Relaxed structures from a DFT study of HfCp(NMe2)3 adsorbed on Si(100)-(2×1), with one F on each dimer atom

They can include metastable forms and reference structures, such as a clean host or a free molecule. Learned potentials proposed many of the starting structures, and made any amorphous part.

A slab (C11F8H39HfN3Si56), relaxed in r2SCAN+rVV10 with the first 32 atoms held:
118
Lattice="10.8715 0 0 0 10.8715 0 0 0 34" pbc="T T F"
H 0.805 0.805 5.004
H 6.24 0.804 5
H 1.912 1.912 5.004
H 7.35 1.914 5
H 3.523 3.523 5.004
H 8.957 3.522 5
H 4.63 4.63 5.004
H 10.068 4.632 5
H 0.804 6.24 5
H 6.241 6.241 5.004
H 7.348 7.348 5.004
H 1.914 7.35 5
H 3.522 8.957 5
H 8.959 8.959 5.004
H 4.632 10.068 5
H 10.066 10.066 5.004
Si 0 0 5.927
Si 5.436 0 5.927
Si 2.718 2.718 5.927
Si 8.154 2.718 5.927
Si 0 5.436 5.927
Si 5.436 5.436 5.927
Si 2.718 8.154 5.927
Si 8.154 8.154 5.927
Si 4.077 1.359 7.286
Si 9.513 1.359 7.286
Si 1.359 4.077 7.286
Si 6.795 4.077 7.286
Si 4.077 6.795 7.286
Si 9.513 6.795 7.286
Si 1.359 9.513 7.286
Si 6.795 9.513 7.286
Si 8.131 0.023 8.635
Si 5.449 2.704 8.641
Si 10.853 2.739 8.64
Si 8.166 5.422 8.649
Si 2.705 5.453 8.645
Si 0.034 8.122 8.639
Si 5.413 8.175 8.647
Si 2.739 10.847 8.646
Si 1.364 1.365 9.926
Si 4.082 4.082 9.945
Si 6.77 6.785 9.946
Si 9.517 9.507 9.898
Si 6.784 1.36 10.056
Si 9.525 4.089 10.065
Si 1.386 6.799 10.078
Si 4.064 9.499 10.081
Si 8.154 8.163 11.224
Si 0.004 10.856 11.225
Si 2.715 2.724 11.264
Si 5.406 5.445 11.309
Si 5.416 0.01 11.449
Si 8.145 2.729 11.426
Si 0.037 5.432 11.462
Si 2.757 8.114 11.511
Si 9.542 1.289 12.655
Si 4.027 1.441 12.734
Si 6.761 4.136 12.727
Si 9.487 6.88 12.68
Si 6.829 9.449 12.686
Si 1.311 9.57 12.71
Si 1.441 4.017 12.759
Si 4.074 6.631 12.862
Si 2.205 0.515 13.909
Si 0.454 2.189 13.863
Si 7.711 5.949 13.88
Si 5.964 7.625 13.89
Si 10.33 8.717 13.892
Si 8.611 10.393 13.875
Si 4.976 3.229 13.958
Si 3.11 4.804 14.262
H 0.411 5.947 14.812
H 2.207 7.728 14.76
F 2.566 0.096 15.427
F 10.81 2.531 15.361
F 5.508 2.657 15.369
F 8.201 5.589 15.38
F 5.739 8.068 15.434
F 10.625 8.396 15.448
F 8.247 10.791 15.391
F 2.796 3.466 15.581
N 2.386 5.802 15.646
C 0.916 5.584 15.717
C 2.611 7.253 15.663
H 3.668 7.493 15.735
H 0.673 4.528 15.832
H 6.012 4.98 16.157
H 2.102 7.682 16.524
H 4.688 6.077 16.606
H 0.508 6.153 16.553
H 1.445 1.696 16.918
C 5.449 5.398 17.002
H 6.533 3.09 17.617
Hf 2.872 4.461 17.629
H 6.143 6.027 17.576
C 1.726 2.206 17.821
N 4.861 4.346 17.813
H 3.766 1.433 18.179
H 10.82 3.482 18.244
C 5.901 3.529 18.397
C 2.95 2.065 18.496
C 0.946 3.168 18.514
N 2.479 6.236 18.604
H 0.878 7.63 18.581
H 3.308 8.191 18.602
H 0.392 5.942 18.768
H 4.477 6.878 18.816
H 5.481 2.721 18.989
H 6.547 4.134 19.048
C 1.165 6.666 19.032
C 3.465 7.199 19.054
C 2.926 2.918 19.629
C 1.685 3.585 19.649
H 1.123 6.808 20.125
H 3.411 7.336 20.145
H 3.719 3.055 20.348
H 1.372 4.31 20.382

A slab (C11F8H39HfN3Si56), relaxed in r2SCAN+rVV10 with the first 32 atoms held:
118
Lattice="10.8715 0 0 0 10.8715 0 0 0 34" pbc="T T F"
H 0.805 0.805 5.004
H 6.24 0.804 5
H 1.912 1.912 5.004
H 7.35 1.914 5
H 3.523 3.523 5.004
H 8.957 3.522 5
H 4.63 4.63 5.004
H 10.068 4.632 5
H 0.804 6.24 5
H 6.241 6.241 5.004
H 7.348 7.348 5.004
H 1.914 7.35 5
H 3.522 8.957 5
H 8.959 8.959 5.004
H 4.632 10.068 5
H 10.066 10.066 5.004
Si 0 0 5.927
Si 5.436 0 5.927
Si 2.718 2.718 5.927
Si 8.154 2.718 5.927
Si 0 5.436 5.927
Si 5.436 5.436 5.927
Si 2.718 8.154 5.927
Si 8.154 8.154 5.927
Si 4.077 1.359 7.286
Si 9.513 1.359 7.286
Si 1.359 4.077 7.286
Si 6.795 4.077 7.286
Si 4.077 6.795 7.286
Si 9.513 6.795 7.286
Si 1.359 9.513 7.286
Si 6.795 9.513 7.286
Si 8.132 0.02 8.643
Si 5.452 2.7 8.642
Si 10.855 2.737 8.644
Si 8.176 5.416 8.64
Si 2.698 5.454 8.644
Si 0.02 8.132 8.641
Si 5.416 8.176 8.642
Si 2.737 10.855 8.642
Si 1.362 1.359 9.936
Si 4.074 4.074 9.936
Si 6.799 6.798 9.924
Si 9.513 9.509 9.926
Si 6.79 1.36 10.067
Si 9.515 4.077 10.066
Si 1.357 6.793 10.069
Si 4.076 9.518 10.067
Si 5.44 5.441 11.242
Si 0 10.865 11.248
Si 2.719 2.714 11.271
Si 8.157 8.152 11.254
Si 5.428 0.007 11.464
Si 8.153 2.718 11.45
Si 0.001 5.433 11.464
Si 2.714 8.159 11.453
Si 9.566 1.296 12.708
Si 1.413 4.017 12.739
Si 6.741 4.139 12.71
Si 4.135 6.745 12.704
Si 9.457 6.849 12.729
Si 6.853 9.461 12.716
Si 1.3 9.57 12.725
Si 4.017 1.415 12.753
Si 2.203 0.497 13.945
Si 0.485 2.209 13.925
Si 4.941 3.237 13.919
Si 3.23 4.942 13.908
Si 7.643 5.942 13.919
Si 5.937 7.657 13.903
Si 10.367 8.657 13.925
Si 8.657 10.369 13.918
F 2.586 0.04 15.437
F 10.864 2.604 15.402
F 5.391 2.885 15.423
F 2.859 5.397 15.401
F 8.007 5.55 15.434
F 5.543 8.061 15.411
F 10.755 8.27 15.435
F 8.264 10.764 15.425
H 2.752 2.684 16.092
H 2.454 7.634 16.56
H 1.706 3.772 17.021
C 2.343 2.893 17.109
H 5.782 6.446 17.127
H 4.598 1.523 17.298
H 0.789 5.968 17.253
H 1.71 2.03 17.358
H 3.915 7.87 17.527
H 6.414 3.887 17.616
C 2.854 7.634 17.584
N 3.393 3.082 18.068
C 5.829 5.978 18.098
H 2.346 8.448 18.122
C 4.149 1.859 18.244
N 2.632 6.361 18.232
C 1.207 6.057 18.266
C 6.168 4.632 18.357
H 3.503 1.043 18.601
H 1.012 5.12 18.799
H 0.645 6.847 18.786
H 4.955 1.99 18.968
Hf 3.745 4.874 19.046
C 5.557 6.611 19.337
H 5.258 7.639 19.473
C 6.092 4.428 19.756
H 6.289 3.503 20.279
C 5.722 5.655 20.363
N 2.768 4.57 20.829
H 3.274 2.535 20.93
H 2.151 6.557 21.073
H 5.577 5.82 21.419
C 2.866 3.329 21.561
C 2.221 5.629 21.644
H 1.878 2.991 21.912
H 1.212 5.376 22.003
H 3.508 3.422 22.452
H 2.838 5.824 22.537

A slab (C11F8H39HfN3Si56), relaxed in r2SCAN+rVV10 with the first 32 atoms held:
118
Lattice="10.8715 0 0 0 10.8715 0 0 0 34" pbc="T T F"
H 0.805 0.805 5.004
H 6.24 0.804 5
H 1.912 1.912 5.004
H 7.35 1.914 5
H 3.523 3.523 5.004
H 8.957 3.522 5
H 4.63 4.63 5.004
H 10.068 4.632 5
H 0.804 6.24 5
H 6.241 6.241 5.004
H 7.348 7.348 5.004
H 1.914 7.35 5
H 3.522 8.957 5
H 8.959 8.959 5.004
H 4.632 10.068 5
H 10.066 10.066 5.004
Si 0 0 5.927
Si 5.436 0 5.927
Si 2.718 2.718 5.927
Si 8.154 2.718 5.927
Si 0 5.436 5.927
Si 5.436 5.436 5.927
Si 2.718 8.154 5.927
Si 8.154 8.154 5.927
Si 4.077 1.359 7.286
Si 9.513 1.359 7.286
Si 1.359 4.077 7.286
Si 6.795 4.077 7.286
Si 4.077 6.795 7.286
Si 9.513 6.795 7.286
Si 1.359 9.513 7.286
Si 6.795 9.513 7.286
Si 8.131 0.021 8.64
Si 5.447 2.702 8.643
Si 10.854 2.738 8.647
Si 8.184 5.413 8.638
Si 2.698 5.453 8.645
Si 0.025 8.125 8.641
Si 5.412 8.178 8.641
Si 2.732 10.862 8.646
Si 1.363 1.373 9.949
Si 4.069 4.075 9.942
Si 6.8 6.791 9.908
Si 9.517 9.508 9.914
Si 6.787 1.364 10.062
Si 9.527 4.085 10.076
Si 1.359 6.786 10.077
Si 4.061 9.513 10.066
Si 5.446 5.443 11.237
Si 8.153 8.151 11.231
Si 0.002 10.857 11.244
Si 2.7 2.746 11.303
Si 5.41 0.015 11.446
Si 8.153 2.726 11.443
Si 0.021 5.425 11.498
Si 2.717 8.141 11.465
Si 9.572 1.308 12.688
Si 4.002 1.417 12.745
Si 6.733 4.132 12.709
Si 4.133 6.705 12.707
Si 9.447 6.855 12.72
Si 6.833 9.46 12.675
Si 1.29 9.553 12.732
Si 1.436 4.045 12.838
Si 0.498 2.18 13.936
Si 4.953 3.205 13.943
Si 7.636 5.943 13.909
Si 5.931 7.66 13.881
Si 10.308 8.692 13.915
Si 8.606 10.404 13.877
Si 2.209 0.472 13.952
Si 3.274 4.944 14.064
H 1.629 6.972 14.949
F 10.728 2.487 15.403
F 5.494 2.735 15.385
F 8.026 5.555 15.425
F 5.573 8.095 15.394
F 2.641 10.824 15.41
F 8.145 10.803 15.366
H 3.117 7.739 15.548
F 10.614 8.329 15.458
N 3.048 5.601 15.644
C 2.414 6.906 15.706
F 2.335 2.75 15.836
H 4.961 6.019 16.508
H 0.181 5.438 16.564
H 4.359 4.35 16.707
C 4.068 5.398 16.667
H 1.935 7.055 16.679
H 10.302 10.382 16.834
H 9.68 1.135 17.126
H 9.247 3.528 17.06
H 3.729 1.285 17.253
C 0.111 4.857 17.471
C 10.288 0.341 17.553
Hf 1.4 2.706 17.622
H 3.657 5.663 17.644
C 10.02 3.85 17.739
H 1.606 9.728 17.73
H 5.008 2.375 17.789
N 0.764 0.787 17.855
C 4.115 1.829 18.119
C 1.508 10.561 18.442
H 9.777 10.84 18.455
C 0.931 4.984 18.616
N 3.121 2.741 18.68
H 1.756 5.669 18.736
H 2.508 10.867 18.741
H 4.436 1.087 18.863
C 10.257 3.346 19.034
H 0.995 10.17 19.334
H 9.709 2.55 19.514
H 4.622 3.988 19.465
C 0.491 4.038 19.574
C 3.706 3.466 19.782
H 3.021 4.208 20.185
H 0.918 3.869 20.55
H 3.995 2.789 20.598

A slab (C11F8H39HfN3Si56), relaxed in r2SCAN+rVV10 with the first 32 atoms held:
118
Lattice="10.8715 0 0 0 10.8715 0 0 0 34" pbc="T T F"
H 0.805 0.805 5.004
H 6.24 0.804 5
H 1.912 1.912 5.004
H 7.35 1.914 5
H 3.523 3.523 5.004
H 8.957 3.522 5
H 4.63 4.63 5.004
H 10.068 4.632 5
H 0.804 6.24 5
H 6.241 6.241 5.004
H 7.348 7.348 5.004
H 1.914 7.35 5
H 3.522 8.957 5
H 8.959 8.959 5.004
H 4.632 10.068 5
H 10.066 10.066 5.004
Si 0 0 5.927
Si 5.436 0 5.927
Si 2.718 2.718 5.927
Si 8.154 2.718 5.927
Si 0 5.436 5.927
Si 5.436 5.436 5.927
Si 2.718 8.154 5.927
Si 8.154 8.154 5.927
Si 4.077 1.359 7.286
Si 9.513 1.359 7.286
Si 1.359 4.077 7.286
Si 6.795 4.077 7.286
Si 4.077 6.795 7.286
Si 9.513 6.795 7.286
Si 1.359 9.513 7.286
Si 6.795 9.513 7.286
Si 8.126 0.022 8.641
Si 5.452 2.7 8.644
Si 10.855 2.739 8.644
Si 8.177 5.417 8.642
Si 2.699 5.45 8.646
Si 0.022 8.129 8.641
Si 5.416 8.179 8.642
Si 2.738 10.855 8.643
Si 1.368 1.368 9.934
Si 4.074 4.073 9.941
Si 6.797 6.798 9.923
Si 9.506 9.509 9.915
Si 6.786 1.361 10.072
Si 9.517 4.079 10.07
Si 1.36 6.789 10.072
Si 4.076 9.518 10.07
Si 10.86 0.003 11.227
Si 5.434 5.451 11.246
Si 2.724 2.714 11.289
Si 8.158 8.153 11.255
Si 5.42 0.012 11.474
Si 8.15 2.722 11.453
Si 0.009 5.425 11.475
Si 2.723 8.149 11.454
Si 9.573 1.306 12.705
Si 6.728 4.138 12.707
Si 4.122 6.725 12.726
Si 9.461 6.849 12.732
Si 6.849 9.463 12.716
Si 1.294 9.577 12.683
Si 4.021 1.419 12.785
Si 1.43 4.02 12.761
Si 2.196 0.474 13.944
Si 0.488 2.213 13.946
Si 4.921 3.269 13.942
Si 7.64 5.94 13.913
Si 5.932 7.654 13.902
Si 10.374 8.673 13.909
Si 8.655 10.377 13.909
Si 3.187 4.968 14.017
F 10.788 2.652 15.385
F 5.448 2.941 15.428
H 0.686 5.429 15.36
F 8.012 5.56 15.434
F 5.567 8.052 15.422
F 10.781 8.319 15.429
F 2.579 10.676 15.365
F 8.272 10.766 15.424
N 2.775 5.433 15.608
F 2.597 2.293 16.173
C 1.433 5.386 16.155
H 4.801 5.599 16.17
H 5.26 10.747 16.308
H 10.789 0.356 16.402
C 3.816 5.479 16.626
H 1.262 4.468 16.728
H 1.266 6.25 16.808
H 4.98 1.473 17.018
H 3.83 4.559 17.226
C 5.109 0.409 17.258
H 3.655 6.338 17.287
C 0.262 0.41 17.422
H 4.199 8.762 17.389
H 1.201 9.298 17.723
H 6.038 0.332 17.839
Hf 2.564 1.324 17.913
H 10.52 2.463 18.027
N 3.966 10.763 17.996
C 0.923 10.258 18.129
C 0.116 1.525 18.286
C 4.125 9.364 18.305
H 3.286 8.998 18.895
H 5.045 9.19 18.879
H 1.608 3.977 19.048
N 3.326 2.757 19.152
C 1.189 10.734 19.436
C 0.68 1.177 19.538
H 3.092 4.836 19.462
H 5.155 1.814 19.582
C 2.546 3.891 19.602
H 5.191 3.583 19.703
C 4.578 2.687 19.881
H 1.707 10.198 20.218
H 0.735 1.812 20.408
H 2.299 3.818 20.673
H 4.407 2.623 20.967

A slab (C11F8H39HfN3Si56), relaxed in r2SCAN+rVV10 with the first 32 atoms held:
118
Lattice="10.8715 0 0 0 10.8715 0 0 0 34" pbc="T T F"
H 0.805 0.805 5.004
H 6.24 0.804 5
H 1.912 1.912 5.004
H 7.35 1.914 5
H 3.523 3.523 5.004
H 8.957 3.522 5
H 4.63 4.63 5.004
H 10.068 4.632 5
H 0.804 6.24 5
H 6.241 6.241 5.004
H 7.348 7.348 5.004
H 1.914 7.35 5
H 3.522 8.957 5
H 8.959 8.959 5.004
H 4.632 10.068 5
H 10.066 10.066 5.004
Si 0 0 5.927
Si 5.436 0 5.927
Si 2.718 2.718 5.927
Si 8.154 2.718 5.927
Si 0 5.436 5.927
Si 5.436 5.436 5.927
Si 2.718 8.154 5.927
Si 8.154 8.154 5.927
Si 4.077 1.359 7.286
Si 9.513 1.359 7.286
Si 1.359 4.077 7.286
Si 6.795 4.077 7.286
Si 4.077 6.795 7.286
Si 9.513 6.795 7.286
Si 1.359 9.513 7.286
Si 6.795 9.513 7.286
Si 8.141 0.019 8.645
Si 5.461 2.696 8.641
Si 10.852 2.733 8.645
Si 8.174 5.412 8.642
Si 2.696 5.463 8.64
Si 0.019 8.137 8.644
Si 5.411 8.174 8.642
Si 2.736 10.851 8.643
Si 1.353 1.349 9.937
Si 4.08 4.083 9.915
Si 6.793 6.793 9.921
Si 9.519 9.515 9.94
Si 6.803 1.359 10.069
Si 9.514 4.075 10.07
Si 1.358 6.802 10.072
Si 4.072 9.512 10.07
Si 2.716 2.731 11.232
Si 8.143 8.153 11.242
Si 5.437 5.433 11.252
Si 0.008 10.862 11.29
Si 5.444 10.864 11.448
Si 8.168 2.709 11.47
Si 10.868 5.442 11.457
Si 2.706 8.165 11.476
Si 4.022 1.424 12.68
Si 1.413 4.02 12.713
Si 6.745 4.13 12.724
Si 4.126 6.735 12.718
Si 9.454 6.867 12.711
Si 6.866 9.463 12.717
Si 9.571 1.288 12.757
Si 1.296 9.56 12.79
Si 2.241 0.528 13.921
Si 0.51 2.226 13.943
Si 4.929 3.214 13.905
Si 3.218 4.925 13.917
Si 7.651 5.95 13.911
Si 5.935 7.657 13.896
Si 10.316 8.671 13.962
Si 8.611 10.41 14.011
H 8.185 2.086 15.276
F 2.878 0.201 15.38
F 0.123 2.724 15.421
F 5.311 2.811 15.418
F 2.832 5.304 15.433
F 8.029 5.576 15.431
F 5.536 8.037 15.412
F 10.644 8.112 15.438
N 8.098 0.003 15.572
H 2.444 8.196 15.831
F 0.397 10.765 15.993
C 8.192 1.357 16.09
H 7.896 8.867 16.189
H 2.458 2.343 16.378
C 7.985 9.868 16.618
H 9.107 1.507 16.672
H 7.325 1.571 16.724
C 2.514 8.435 16.882
H 4.301 9.758 16.977
H 7.087 10.047 17.22
H 8.866 9.882 17.271
C 2.635 2.507 17.441
C 3.499 9.25 17.488
H 3.72 2.602 17.588
H 2.178 3.471 17.702
H 0.776 7.347 17.739
Hf 1.32 10.492 17.722
C 1.636 7.982 17.893
N 2.074 1.435 18.237
H 10.407 1.665 18.804
C 3.231 9.304 18.873
N 10.597 10.44 19.002
H 8.879 0.806 19.069
C 2.078 8.526 19.124
C 9.946 0.83 19.333
H 10.31 8.393 19.424
C 2.299 1.683 19.65
H 8.858 9.384 19.553
H 3.793 9.864 19.605
C 9.944 9.371 19.729
H 3.372 1.753 19.884
H 1.833 2.628 19.964
H 1.618 8.379 20.088
H 1.871 0.886 20.264
H 10.007 1.035 20.413
H 10.087 9.474 20.816
